Relaxed crystal structures

Na2LiAu3 (P63/mmc), relaxed in r2SCAN:
{"group": "P6_3/mmc", "cell": {"a": 5.566, "c": 8.583}, "sites": [["Na", "4f", "1/3", "2/3", 0.0692], ["Li", "2a", 0, 0, 0], ["Au", "6h", 0.832, 0.664, 0.25]]}

Na2CuAg3 (P63/mmc), relaxed in r2SCAN:
{"group": "P6_3/mmc", "cell": {"a": 5.572, "c": 8.619}, "sites": [["Na", "4f", "1/3", "2/3", 0.0615], ["Cu", "2a", 0, 0, 0], ["Ag", "6h", 0.8333, 0.6666, 0.25]]}

NaLi2Au (Fm-3m), relaxed in LDA:
{"group": "Fm-3m", "cell": {"a": 6.413}, "sites": [["Au", "4a", 0, 0, 0], ["Na", "4b", 0.5, 0.5, 0.5], ["Li", "8c", 0.25, 0.25, 0.25]]}

NaLi2Au2 (P4/mbm), relaxed in r2SCAN:
{"group": "P4/mbm", "cell": {"a": 7.914, "c": 2.801}, "sites": [["Na", "2a", 0, 0, 0], ["Li", "4h", 0.1352, 0.6352, 0.5], ["Au", "4g", 0.3426, 0.8426, 0]]}

NaLi2Au2 (P4/mbm), relaxed in r2SCAN:
{"group": "P4/mbm", "cell": {"a": 7.812, "c": 2.814}, "sites": [["Na", "2a", 0, 0, 0], ["Au", "4h", 0.1678, 0.6678, 0.5], ["Li", "4g", 0.3743, 0.8743, 0]]}

NaLi2Au2 (P4/mbm), relaxed in LDA:
{"group": "P4/mbm", "cell": {"a": 7.631, "c": 2.756}, "sites": [["Na", "2a", 0, 0, 0], ["Au", "4h", 0.1653, 0.6653, 0.5], ["Li", "4g", 0.3723, 0.8723, 0]]}

NaLi4 (I4/mmm), relaxed in LDA:
{"group": "I4/mmm", "cell": {"a": 3.336, "c": 19.585}, "sites": [["Na", "2a", 0, 0, 0], ["Li", "4e", 0, 0, 0.3812], ["Li", "4e", 0, 0, 0.2077]]}

NaLi2Ag (P4/mmm), relaxed in LDA:
{"group": "P4/mmm", "cell": {"a": 3.164, "c": 7.646}, "sites": [["Na", "1a", 0, 0, 0], ["Ag", "1b", 0, 0, 0.5], ["Li", "2h", 0.5, 0.5, 0.3129]]}

NaLi4 (R-3m), relaxed in LDA:
{"group": "R-3m", "cell": {"a": 3.158, "c": 37.931}, "sites": [["Na", "3a", 0, 0, 0], ["Li", "6c", 0, 0, 0.1979], ["Li", "6c", 0, 0, 0.4064]]}
